Relaxed point defects in GaIn3O6 (Ia-3)

Each is one defect in a periodic cell, named by the atoms that it adds and removes. Nearby atoms may have rearranged, and its site needn't be the most stable one. Unless it was free, the lattice is the bulk crystal's, which may come from another functional.

O in place of one In atom (Ga8In23O49, charge -3), loosely relaxed in r2SCAN:
80
Lattice="0 0 -9.9351 0 9.9351 0 9.9351 0 0" pbc="T T T"
In 7.405 0.371 -9.864
In 2.507 4.596 -9.93
In 2.538 9.577 -9.822
In 0.019 7.449 -9.594
In 4.926 2.371 -9.45
O 3.196 1.324 -8.844
O 6.584 3.788 -8.774
O 1.559 6.128 -8.793
O 6.136 6.526 -8.781
O 3.617 8.074 -8.85
O 8.354 8.717 -8.819
O 8.845 1.619 -8.731
O 1.14 3.371 -8.739
O 6.264 1.216 -8.306
O 3.761 3.857 -8.319
O 8.716 6.117 -8.336
O 1.138 8.76 -8.293
In 9.554 0.001 -7.451
Ga 2.495 2.46 -7.458
Ga 7.427 2.461 -7.453
In 0.331 4.949 -7.463
In 5.324 4.985 -7.451
Ga 7.451 7.429 -7.515
Ga 2.474 7.458 -7.465
O 5.901 8.571 -7.268
O 1.156 1.166 -6.606
O 8.706 3.81 -6.587
O 3.748 6.084 -6.585
O 6.138 3.388 -6.16
O 1.081 6.548 -6.18
O 8.68 8.322 -6.167
O 8.355 1.219 -6.092
O 3.661 1.841 -6.095
O 1.57 3.796 -6.12
O 6.565 6.228 -6.104
O 5.792 9.522 -6.107
O 3.101 8.552 -6.041
In 4.887 7.609 -5.422
In 0.02 2.49 -5.324
In 2.558 0.355 -5.097
In 7.438 4.635 -4.972
In 2.493 5.342 -4.986
In 7.49 9.625 -4.892
In 4.967 2.461 -4.652
In 0.02 7.48 -4.625
O 6.615 1.237 -3.754
O 1.19 1.615 -3.783
O 8.777 3.36 -3.765
O 3.336 3.781 -3.787
O 8.338 6.172 -3.816
O 3.822 6.61 -3.786
O 1.616 8.763 -3.792
O 6.152 8.271 -3.737
O 3.794 1.142 -3.356
O 6.167 3.814 -3.352
O 1.208 6.142 -3.353
O 8.759 8.768 -3.321
In 0.401 0.008 -2.476
Ga 2.521 2.456 -2.491
Ga 7.439 2.487 -2.454
In 4.596 4.967 -2.494
In 9.599 4.961 -2.498
Ga 7.44 7.438 -2.482
Ga 2.505 7.479 -2.495
In 5.344 9.928 -2.473
O 8.734 1.147 -1.611
O 1.213 3.795 -1.634
O 6.166 6.122 -1.631
O 3.782 8.782 -1.631
O 1.644 1.181 -1.179
O 6.11 1.625 -1.187
O 3.833 3.328 -1.189
O 8.338 3.753 -1.166
O 3.328 6.148 -1.205
O 8.78 6.568 -1.215
O 1.186 8.321 -1.19
O 6.602 8.723 -1.141
In 0.042 2.451 -0.361
In 4.949 7.453 -0.332
In 7.439 5.298 -0.022

O in place of one In atom (Ga8In23O49, charge +2, atomic moments summing to 2.6 μB), loosely relaxed in r2SCAN:
80
Lattice="0 0 -9.9351 0 9.9351 0 9.9351 0 0" pbc="T T T"
In 2.51 9.505 -9.851
In 4.913 2.47 -9.556
In 0.007 7.425 -9.638
O 3.238 1.289 -8.767
O 1.576 6.143 -8.808
O 6.145 6.534 -8.758
O 8.283 8.686 -8.8
O 8.647 1.61 -8.727
O 1.127 3.334 -8.712
O 6.566 3.639 -8.736
O 3.709 8.145 -8.719
O 8.734 6.057 -8.374
O 3.743 3.841 -8.345
O 1.127 8.758 -8.327
O 6.09 0.871 -8.174
In 9.525 0.001 -7.456
In 0.361 4.966 -7.454
In 5.294 4.968 -7.454
Ga 7.56 7.323 -7.535
Ga 2.425 7.386 -7.495
O 5.305 9.926 -7.465
Ga 2.427 2.547 -7.41
Ga 7.56 2.614 -7.374
O 6.09 9.054 -6.739
O 1.127 1.176 -6.58
O 3.743 6.092 -6.561
O 8.734 3.878 -6.534
O 3.711 1.786 -6.19
O 6.144 3.401 -6.152
O 6.567 6.295 -6.171
O 1.125 6.595 -6.196
O 8.648 8.329 -6.184
O 8.283 1.25 -6.114
O 1.576 3.789 -6.098
O 3.237 8.645 -6.143
In 4.913 7.466 -5.353
In 0.008 2.507 -5.269
In 2.509 0.429 -5.057
In 7.422 4.672 -4.933
In 2.468 5.331 -4.948
In 7.533 9.667 -4.859
In 4.969 2.507 -4.622
In 0.003 7.471 -4.64
O 6.125 8.381 -3.896
O 1.699 8.744 -3.892
O 8.774 3.381 -3.752
O 3.343 3.773 -3.799
O 8.312 6.205 -3.824
O 3.817 6.611 -3.762
O 6.607 1.247 -3.728
O 1.19 1.62 -3.728
O 3.79 1.155 -3.396
O 1.198 6.155 -3.361
O 6.169 3.816 -3.335
O 8.79 8.787 -3.342
In 0.452 -0.001 -2.485
In 5.308 0 -2.486
Ga 2.511 2.485 -2.477
Ga 7.468 2.512 -2.472
In 4.602 4.968 -2.488
In 9.601 4.968 -2.488
Ga 2.51 7.449 -2.495
Ga 7.469 7.424 -2.504
O 8.791 1.149 -1.631
O 1.198 3.781 -1.613
O 6.171 6.12 -1.643
O 3.791 8.78 -1.575
O 3.817 3.328 -1.21
O 8.311 3.733 -1.155
O 3.344 6.162 -1.176
O 8.774 6.556 -1.224
O 1.19 8.311 -1.244
O 6.608 8.689 -1.247
O 1.699 1.19 -1.079
O 6.125 1.556 -1.079
In 4.97 7.427 -0.352
In 0.003 2.465 -0.336
In 7.532 0.271 -0.117
In 2.469 4.604 -0.025
In 7.423 5.264 -0.041

O in place of one In atom (Ga8In23O49, charge -2, atomic moments summing to 0.9 μB), loosely relaxed in r2SCAN:
80
Lattice="0 0 -9.9351 0 9.9351 0 9.9351 0 0" pbc="T T T"
In 7.434 0.356 -9.904
In 2.498 4.589 -9.923
In 2.533 9.575 -9.824
In 0.022 7.437 -9.594
In 4.917 2.363 -9.454
O 3.218 1.305 -8.829
O 6.586 3.758 -8.776
O 1.57 6.133 -8.784
O 6.135 6.531 -8.772
O 3.637 8.089 -8.839
O 8.315 8.705 -8.803
O 8.834 1.605 -8.737
O 1.14 3.358 -8.73
O 6.286 1.192 -8.269
O 3.763 3.84 -8.318
O 8.722 6.102 -8.342
O 1.138 8.757 -8.289
In 9.555 0.002 -7.452
Ga 2.5 2.44 -7.453
In 0.35 4.951 -7.459
In 5.322 4.956 -7.453
Ga 7.49 7.38 -7.511
Ga 2.493 7.476 -7.455
Ga 7.463 2.487 -7.449
O 5.903 8.532 -7.086
O 1.166 1.152 -6.6
O 8.712 3.823 -6.584
O 3.738 6.052 -6.57
O 5.957 9.781 -6.466
O 6.143 3.368 -6.156
O 1.091 6.571 -6.174
O 8.651 8.331 -6.164
O 8.378 1.244 -6.085
O 3.656 1.838 -6.08
O 1.57 3.793 -6.114
O 6.566 6.207 -6.129
O 3.201 8.58 -6.047
In 4.858 7.493 -5.375
In 0.039 2.502 -5.312
In 2.549 0.35 -5.082
In 7.438 4.624 -4.968
In 2.462 5.326 -4.963
In 7.525 9.676 -4.882
In 4.942 2.493 -4.633
In 0.001 7.474 -4.622
O 6.124 8.357 -3.878
O 6.602 1.248 -3.753
O 1.186 1.612 -3.77
O 8.774 3.366 -3.761
O 3.317 3.78 -3.771
O 8.305 6.183 -3.815
O 3.804 6.587 -3.757
O 1.607 8.751 -3.802
O 3.783 1.153 -3.348
O 6.16 3.816 -3.342
O 1.186 6.142 -3.347
O 8.743 8.774 -3.324
In 0.404 0.007 -2.475
In 5.319 0.007 -2.48
Ga 2.508 2.458 -2.477
Ga 7.438 2.492 -2.453
In 4.582 4.948 -2.47
In 9.585 4.964 -2.487
Ga 7.434 7.446 -2.503
Ga 2.489 7.471 -2.483
O 6.157 6.139 -1.654
O 8.734 1.15 -1.622
O 1.201 3.796 -1.624
O 3.778 8.773 -1.637
O 1.64 1.179 -1.168
O 6.11 1.603 -1.158
O 3.826 3.316 -1.179
O 8.319 3.752 -1.164
O 3.32 6.142 -1.191
O 8.768 6.575 -1.214
O 1.18 8.319 -1.189
O 6.596 8.723 -1.198
In 0.038 2.453 -0.362
In 4.94 7.441 -0.347
In 7.429 5.294 -0.031

Ga in place of one O atom (Ga9In24O47, charge +3), loosely relaxed in r2SCAN:
80
Lattice="0 0 -9.9351 0 9.9351 0 9.9351 0 0" pbc="T T T"
In 4.984 2.513 -9.671
In 9.914 7.457 -9.586
O 1.108 3.388 -8.799
O 6.559 3.798 -8.76
O 1.597 6.136 -8.773
O 6.134 6.65 -8.751
O 3.728 8.181 -8.8
O 8.3 8.754 -8.764
O 3.345 1.141 -8.659
O 8.729 1.615 -8.745
O 8.711 6.142 -8.313
O 1.188 8.761 -8.308
O 5.989 1.328 -8.057
O 3.869 3.558 -8.01
Ga 2.181 2.475 -7.583
In 4.652 9.584 -7.618
Ga 7.57 2.54 -7.475
In 5.35 5.114 -7.495
In 0.308 5.013 -7.421
Ga 2.421 7.409 -7.448
Ga 7.492 7.445 -7.433
In 9.576 9.906 -7.429
Ga 4.69 2.211 -6.849
O 1.275 1.141 -6.566
O 8.701 3.824 -6.564
O 3.753 6.148 -6.603
O 6.213 8.725 -6.594
O 1.574 3.741 -6.157
O 1.157 6.578 -6.164
O 8.787 8.315 -6.161
O 8.35 1.213 -6.129
O 6.061 3.344 -6.15
O 6.597 6.154 -6.113
O 3.373 8.775 -6.141
In 9.925 2.48 -5.279
In 4.981 7.433 -5.287
In 2.475 5.299 -4.974
In 7.469 9.586 -4.954
In 2.491 0.305 -4.931
In 7.446 4.632 -4.927
In 9.928 7.442 -4.6
In 5.002 2.474 -4.325
O 1.167 1.59 -3.766
O 8.762 3.353 -3.757
O 3.329 3.742 -3.766
O 8.307 6.185 -3.805
O 3.793 6.575 -3.78
O 6.138 8.317 -3.768
O 1.618 8.706 -3.812
O 6.624 1.197 -3.734
O 1.201 6.106 -3.361
O 3.739 1.107 -3.34
O 6.192 3.831 -3.273
O 8.731 8.777 -3.343
Ga 2.424 2.472 -2.476
Ga 7.501 2.483 -2.46
In 4.59 5.009 -2.486
In 9.557 4.988 -2.493
Ga 2.456 7.441 -2.504
Ga 7.469 7.451 -2.491
In 0.363 9.905 -2.483
In 5.333 9.873 -2.474
O 1.165 3.789 -1.663
O 8.745 1.146 -1.635
O 6.17 6.124 -1.639
O 3.749 8.768 -1.623
O 6.143 1.567 -1.152
O 8.303 3.759 -1.151
O 3.318 6.177 -1.186
O 8.771 6.588 -1.204
O 1.146 8.3 -1.209
O 6.594 8.709 -1.154
O 1.62 1.207 -1.133
O 3.759 3.385 -1.148
In 9.897 2.476 -0.402
In 4.964 7.422 -0.424
In 7.515 0.313 -0.061
In 2.369 4.663 -0.107
In 7.446 5.342 -0.018
In 2.451 9.553 -0.016

Ga in place of one O atom (Ga9In24O47, charge +5), loosely relaxed in r2SCAN:
80
Lattice="0 0 -9.9351 0 9.9351 0 9.9351 0 0" pbc="T T T"
In 9.892 7.453 -9.601
O 8.679 1.613 -8.779
O 1.586 6.159 -8.788
O 6.12 6.625 -8.785
O 3.72 8.28 -8.834
O 8.293 8.748 -8.782
O 1.138 3.355 -8.706
O 5.606 1.1 -8.586
O 6.55 3.689 -8.643
O 1.203 8.808 -8.355
O 3.818 3.487 -8.26
O 8.686 6.127 -8.326
Ga 7.83 2.641 -7.462
In 5.301 5.177 -7.517
Ga 2.381 7.421 -7.453
In 4.604 9.557 -7.495
In 9.567 9.913 -7.459
Ga 5.064 2.4 -7.368
In 0.322 5.062 -7.417
Ga 7.497 7.451 -7.442
Ga 2.214 2.611 -7.306
O 1.188 1.17 -6.569
O 3.706 6.105 -6.636
O 6.216 8.726 -6.594
O 8.738 3.912 -6.489
O 3.788 1.524 -6.376
O 8.312 1.258 -6.183
O 1.138 6.606 -6.168
O 8.79 8.329 -6.186
O 6.011 3.3 -6.119
O 6.578 6.139 -6.135
O 3.307 8.662 -6.131
O 1.52 3.8 -6.049
In 4.97 7.399 -5.29
In 9.905 2.467 -5.214
In 2.45 0.276 -4.964
In 7.474 9.568 -4.978
In 7.409 4.654 -4.886
In 2.445 5.336 -4.945
In 9.907 7.442 -4.598
In 4.956 2.461 -4.417
O 6.598 1.183 -3.866
O 3.319 3.728 -3.825
O 8.307 6.179 -3.798
O 3.775 6.574 -3.791
O 6.14 8.273 -3.802
O 1.598 8.692 -3.819
O 1.159 1.568 -3.733
O 8.752 3.359 -3.735
O 3.734 1.095 -3.395
O 1.18 6.091 -3.353
O 8.711 8.782 -3.361
O 6.168 3.804 -3.309
In 5.318 9.838 -2.573
Ga 7.529 2.439 -2.54
Ga 2.432 2.459 -2.516
In 4.578 5.018 -2.548
In 9.553 4.976 -2.46
Ga 2.434 7.405 -2.527
Ga 7.46 7.441 -2.513
In 0.354 9.886 -2.492
O 3.74 8.727 -1.694
O 8.794 1.142 -1.627
O 1.161 3.753 -1.638
O 6.159 6.081 -1.64
O 6.229 1.531 -1.352
O 1.102 8.247 -1.259
O 3.737 3.392 -1.239
O 3.31 6.151 -1.18
O 8.76 6.591 -1.218
O 6.568 8.689 -1.204
O 8.264 3.735 -1.102
O 1.716 1.196 -1.046
In 4.955 7.419 -0.46
In 9.927 2.463 -0.372
In 7.48 0.276 -0.103
In 5.232 2.723 -0.105
In 2.375 4.628 -0.075
In 2.425 9.421 -0.133
In 7.462 5.366 -0.037

Ga in place of one O atom (Ga9In24O47, charge +4, atomic moments summing to 0.7 μB), loosely relaxed in r2SCAN:
80
Lattice="0 0 -9.9351 0 9.9351 0 9.9351 0 0" pbc="T T T"
In 9.9 7.453 -9.598
O 8.695 1.609 -8.775
O 1.585 6.15 -8.786
O 6.13 6.635 -8.788
O 3.713 8.231 -8.826
O 8.296 8.748 -8.784
O 1.133 3.356 -8.71
O 5.647 1.099 -8.585
O 6.564 3.697 -8.648
O 3.824 3.486 -8.261
O 8.69 6.128 -8.326
O 1.202 8.795 -8.341
Ga 7.824 2.635 -7.463
In 5.295 5.18 -7.53
In 4.587 9.56 -7.518
In 9.569 9.91 -7.458
Ga 5.073 2.394 -7.366
In 0.321 5.05 -7.422
Ga 2.382 7.411 -7.449
Ga 7.492 7.455 -7.448
Ga 2.218 2.591 -7.319
O 1.19 1.158 -6.56
O 3.703 6.101 -6.627
O 6.204 8.731 -6.603
O 8.738 3.908 -6.487
O 3.804 1.529 -6.349
O 8.315 1.253 -6.18
O 1.131 6.597 -6.164
O 8.783 8.325 -6.184
O 6.015 3.312 -6.121
O 1.523 3.79 -6.057
O 6.574 6.145 -6.14
O 3.304 8.662 -6.13
In 4.965 7.405 -5.296
In 9.908 2.465 -5.217
In 2.454 0.276 -4.959
In 7.467 9.569 -4.984
In 7.405 4.657 -4.893
In 2.444 5.331 -4.945
In 9.906 7.444 -4.598
In 4.949 2.46 -4.429
O 6.596 1.184 -3.87
O 3.314 3.73 -3.828
O 8.306 6.179 -3.799
O 3.774 6.578 -3.79
O 6.138 8.276 -3.804
O 1.596 8.693 -3.812
O 1.155 1.567 -3.733
O 8.75 3.36 -3.739
O 3.732 1.098 -3.388
O 1.178 6.096 -3.35
O 8.712 8.783 -3.361
O 6.164 3.803 -3.316
In 5.317 9.842 -2.569
Ga 7.524 2.44 -2.544
Ga 2.429 2.461 -2.516
In 4.577 5.017 -2.548
In 9.551 4.977 -2.461
Ga 2.436 7.411 -2.516
Ga 7.458 7.445 -2.512
In 0.355 9.886 -2.481
O 3.742 8.732 -1.686
O 8.786 1.142 -1.628
O 1.158 3.762 -1.639
O 6.162 6.087 -1.648
O 6.227 1.536 -1.359
O 3.729 3.389 -1.251
O 3.31 6.149 -1.185
O 8.762 6.594 -1.217
O 1.119 8.263 -1.239
O 6.57 8.693 -1.204
O 1.701 1.203 -1.062
O 8.265 3.737 -1.112
In 4.955 7.417 -0.46
In 9.924 2.465 -0.376
In 7.472 0.283 -0.093
In 5.222 2.72 -0.101
In 2.383 4.624 -0.072
In 2.441 9.457 -0.103
In 7.461 5.361 -0.036

In in place of one O atom (Ga8In25O47, charge +1), loosely relaxed in r2SCAN:
80
Lattice="0 0 -9.9351 0 9.9351 0 9.9351 0 0" pbc="T T T"
In 4.99 2.526 -9.692
In 9.925 7.477 -9.6
O 3.672 8.094 -8.852
O 1.028 3.444 -8.819
O 6.568 3.8 -8.781
O 1.581 6.156 -8.778
O 8.307 8.756 -8.765
O 8.751 1.637 -8.739
O 6.14 6.679 -8.749
O 3.355 1.159 -8.647
O 8.709 6.154 -8.323
O 1.195 8.784 -8.314
O 6.06 1.265 -8.172
O 3.775 3.683 -8.188
In 4.789 9.442 -7.799
Ga 2.083 2.497 -7.647
Ga 7.559 2.569 -7.474
In 5.345 5.107 -7.512
Ga 2.422 7.419 -7.456
In 0.305 5.045 -7.422
Ga 7.519 7.444 -7.426
In 9.572 9.924 -7.441
In 4.529 2.087 -6.774
O 1.251 1.151 -6.57
O 8.73 3.843 -6.559
O 3.761 6.156 -6.598
O 6.26 8.734 -6.575
O 6.122 3.4 -6.177
O 1.583 3.756 -6.175
O 1.173 6.597 -6.165
O 8.816 8.325 -6.161
O 3.435 8.811 -6.214
O 8.337 1.234 -6.132
O 6.606 6.175 -6.125
In 9.931 2.49 -5.279
In 4.993 7.455 -5.3
In 2.541 0.328 -4.963
In 2.493 5.311 -4.984
In 7.463 4.651 -4.939
In 7.496 9.601 -4.95
In 0.019 7.462 -4.603
In 5.036 2.497 -4.256
O 1.196 1.604 -3.778
O 8.786 3.368 -3.752
O 3.335 3.767 -3.773
O 8.332 6.199 -3.813
O 3.811 6.6 -3.79
O 6.155 8.336 -3.775
O 1.657 8.731 -3.841
O 6.658 1.209 -3.729
O 1.222 6.126 -3.371
O 3.747 1.12 -3.292
O 6.228 3.863 -3.259
O 8.759 8.789 -3.35
Ga 2.439 2.493 -2.473
Ga 7.527 2.493 -2.455
In 4.597 5.026 -2.492
In 9.587 5.003 -2.488
Ga 2.478 7.458 -2.516
Ga 7.489 7.466 -2.5
In 0.385 9.929 -2.497
In 5.352 9.886 -2.464
O 1.191 3.808 -1.653
O 6.192 6.134 -1.654
O 8.751 1.144 -1.632
O 3.763 8.771 -1.638
O 6.16 1.6 -1.187
O 3.777 3.384 -1.195
O 8.316 3.776 -1.159
O 3.323 6.18 -1.204
O 8.785 6.602 -1.214
O 1.156 8.315 -1.235
O 6.62 8.719 -1.165
O 1.631 1.226 -1.133
In 4.98 7.419 -0.453
In 9.895 2.485 -0.42
In 2.429 4.666 -0.059
In 7.487 0.342 -0.024
In 7.457 5.355 -0.023
In 2.459 9.561 -0.027

In in place of one O atom (Ga8In25O47, charge +3), loosely relaxed in r2SCAN:
80
Lattice="0 0 -9.9351 0 9.9351 0 9.9351 0 0" pbc="T T T"
In 4.98 2.513 -9.692
In 9.912 7.461 -9.588
O 1.029 3.427 -8.812
O 1.582 6.146 -8.767
O 3.698 8.141 -8.835
O 8.296 8.744 -8.758
O 3.346 1.148 -8.658
O 8.745 1.616 -8.735
O 6.548 3.775 -8.744
O 6.12 6.648 -8.745
O 8.699 6.136 -8.315
O 1.186 8.77 -8.31
O 6.034 1.224 -8.177
O 3.767 3.663 -8.174
In 4.731 9.471 -7.706
Ga 2.077 2.495 -7.631
Ga 7.561 2.533 -7.467
In 5.335 5.095 -7.491
In 0.294 5.032 -7.411
Ga 2.409 7.409 -7.445
Ga 7.505 7.427 -7.422
In 9.562 9.902 -7.43
In 4.518 2.104 -6.783
O 1.244 1.145 -6.576
O 8.709 3.821 -6.555
O 3.752 6.146 -6.591
O 6.24 8.708 -6.572
O 1.571 3.747 -6.165
O 1.157 6.583 -6.155
O 8.799 8.31 -6.151
O 3.398 8.778 -6.181
O 8.331 1.211 -6.126
O 6.087 3.353 -6.118
O 6.595 6.148 -6.113
In 9.92 2.477 -5.274
In 4.985 7.43 -5.281
In 2.477 5.305 -4.973
In 2.516 0.309 -4.945
In 7.462 4.639 -4.924
In 7.482 9.581 -4.941
In 0.002 7.447 -4.589
In 5.052 2.503 -4.23
O 1.184 1.59 -3.774
O 3.342 3.754 -3.781
O 8.318 6.187 -3.797
O 3.793 6.587 -3.775
O 6.146 8.318 -3.762
O 1.635 8.717 -3.823
O 6.652 1.196 -3.723
O 8.78 3.356 -3.744
O 1.208 6.112 -3.357
O 3.751 1.117 -3.321
O 8.741 8.777 -3.334
O 6.232 3.863 -3.229
Ga 2.429 2.484 -2.474
In 4.585 5.022 -2.482
In 9.571 4.992 -2.477
Ga 2.458 7.445 -2.5
Ga 7.477 7.453 -2.48
In 0.372 9.914 -2.487
In 5.34 9.871 -2.466
Ga 7.526 2.481 -2.445
O 8.745 1.135 -1.622
O 1.182 3.796 -1.65
O 6.177 6.123 -1.635
O 3.75 8.77 -1.622
O 6.147 1.58 -1.177
O 3.769 3.382 -1.185
O 3.313 6.174 -1.183
O 8.769 6.585 -1.196
O 1.143 8.303 -1.217
O 1.622 1.212 -1.13
O 8.306 3.763 -1.139
O 6.594 8.714 -1.141
In 9.89 2.475 -0.415
In 4.966 7.41 -0.442
In 2.408 4.654 -0.062
In 7.49 0.33 -0.026
In 7.44 5.337 -0.008
In 2.442 9.552 -0.021

In in place of one O atom (Ga8In25O47, charge +5), loosely relaxed in r2SCAN:
80
Lattice="0 0 -9.9351 0 9.9351 0 9.9351 0 0" pbc="T T T"
In 7.499 5.385 -9.922
In 0.002 7.427 -9.581
O 8.833 1.532 -8.765
O 1.028 3.392 -8.77
O 1.581 6.115 -8.775
O 6.176 6.715 -8.772
O 3.724 8.215 -8.829
O 8.32 8.707 -8.778
O 6.71 3.776 -8.579
O 4.023 3.976 -8.582
O 5.984 1.228 -8.363
O 8.72 6.129 -8.281
O 1.224 8.762 -8.285
O 3.185 1.242 -8.101
In 4.771 9.512 -7.672
Ga 1.781 2.326 -7.5
Ga 7.756 2.494 -7.549
In 5.333 5.283 -7.518
Ga 2.385 7.372 -7.493
In 0.296 5.008 -7.394
Ga 7.53 7.433 -7.413
In 9.528 9.814 -7.411
In 4.603 2.44 -7.282
O 3.71 6.234 -6.605
O 6.28 8.714 -6.586
O 8.689 3.8 -6.489
O 1.064 1.026 -6.39
O 8.247 1.214 -6.175
O 1.144 6.552 -6.152
O 1.587 3.655 -6.15
O 6.594 6.16 -6.092
O 8.798 8.275 -6.131
O 3.519 8.92 -6.085
O 5.669 3.469 -5.967
In 4.965 7.473 -5.262
In 9.85 2.428 -5.17
In 2.463 5.301 -4.974
In 2.408 0.218 -4.874
In 7.408 4.644 -4.895
In 7.483 9.555 -4.936
In 9.911 7.394 -4.565
In 5.02 2.523 -4.203
O 6.642 1.199 -3.793
O 3.291 3.728 -3.816
O 8.298 6.159 -3.771
O 3.774 6.579 -3.788
O 6.154 8.287 -3.759
O 1.589 8.638 -3.776
O 1.157 1.563 -3.685
O 8.756 3.364 -3.705
O 3.768 1.067 -3.471
O 1.196 6.058 -3.348
O 8.73 8.758 -3.329
O 6.229 3.858 -3.213
Ga 7.549 2.437 -2.487
Ga 2.411 2.498 -2.483
In 4.575 5.048 -2.528
Ga 2.44 7.399 -2.482
Ga 7.471 7.434 -2.48
In 5.333 9.846 -2.52
In 9.56 4.979 -2.443
In 0.361 9.856 -2.439
O 8.776 1.123 -1.628
O 1.184 3.784 -1.615
O 6.173 6.089 -1.599
O 3.742 8.778 -1.641
O 6.217 1.537 -1.274
O 3.801 3.342 -1.297
O 3.312 6.168 -1.182
O 8.79 6.585 -1.195
O 1.152 8.278 -1.189
O 6.587 8.698 -1.174
O 1.693 1.205 -1.062
O 8.26 3.732 -1.089
In 4.961 7.423 -0.46
In 9.911 2.464 -0.428
In 7.513 0.268 -0.068
In 2.447 4.619 -0.055
In 5.35 2.854 -0.048
In 2.45 9.52 -0.025

In in place of one O atom (Ga8In25O47, charge +4, atomic moments summing to 0.7 μB), loosely relaxed in r2SCAN:
80
Lattice="0 0 -9.9351 0 9.9351 0 9.9351 0 0" pbc="T T T"
In 5.004 2.545 -9.731
In 9.909 7.46 -9.584
O 1.007 3.447 -8.819
O 1.576 6.148 -8.767
O 3.69 8.141 -8.845
O 8.3 8.741 -8.753
O 8.754 1.605 -8.743
O 6.538 3.772 -8.712
O 6.115 6.666 -8.742
O 3.348 1.167 -8.568
O 8.691 6.133 -8.311
O 1.192 8.777 -8.303
O 6.039 1.213 -8.186
O 3.755 3.681 -8.178
In 4.79 9.419 -7.733
Ga 2.034 2.52 -7.631
Ga 7.591 2.52 -7.483
In 5.312 5.127 -7.502
Ga 2.401 7.413 -7.451
In 0.282 5.045 -7.402
Ga 7.518 7.421 -7.414
In 9.565 9.896 -7.425
In 4.543 2.121 -6.898
O 1.257 1.155 -6.562
O 3.744 6.181 -6.59
O 6.264 8.699 -6.555
O 8.682 3.822 -6.546
O 1.562 3.752 -6.163
O 1.158 6.592 -6.153
O 3.439 8.832 -6.18
O 8.338 1.211 -6.13
O 6.021 3.311 -6.082
O 6.581 6.125 -6.11
O 8.809 8.305 -6.145
In 9.913 2.478 -5.26
In 4.99 7.436 -5.266
In 2.473 5.317 -4.971
In 2.466 0.268 -4.938
In 7.459 4.643 -4.908
In 7.502 9.576 -4.929
In 9.93 7.434 -4.577
In 5.068 2.512 -4.222
O 1.176 1.577 -3.764
O 3.35 3.743 -3.809
O 8.315 6.186 -3.789
O 3.791 6.588 -3.772
O 6.156 8.314 -3.758
O 1.622 8.694 -3.808
O 6.657 1.197 -3.73
O 8.779 3.358 -3.74
O 3.762 1.101 -3.406
O 1.209 6.1 -3.35
O 8.743 8.773 -3.321
O 6.239 3.87 -3.222
Ga 2.422 2.487 -2.495
In 4.587 5.028 -2.492
In 9.566 4.993 -2.469
Ga 2.454 7.439 -2.49
Ga 7.48 7.449 -2.473
In 0.373 9.901 -2.469
In 5.342 9.864 -2.481
Ga 7.536 2.482 -2.444
O 1.18 3.787 -1.663
O 8.753 1.136 -1.626
O 6.177 6.117 -1.629
O 3.747 8.788 -1.621
O 6.151 1.57 -1.186
O 3.761 3.382 -1.202
O 3.314 6.175 -1.186
O 8.768 6.582 -1.189
O 1.147 8.302 -1.204
O 1.652 1.216 -1.119
O 8.299 3.759 -1.128
O 6.592 8.712 -1.144
In 4.965 7.412 -0.456
In 9.893 2.475 -0.422
In 2.387 4.664 -0.081
In 7.508 0.313 -0.044
In 7.437 5.338 -0.002
In 2.443 9.554 -0.009
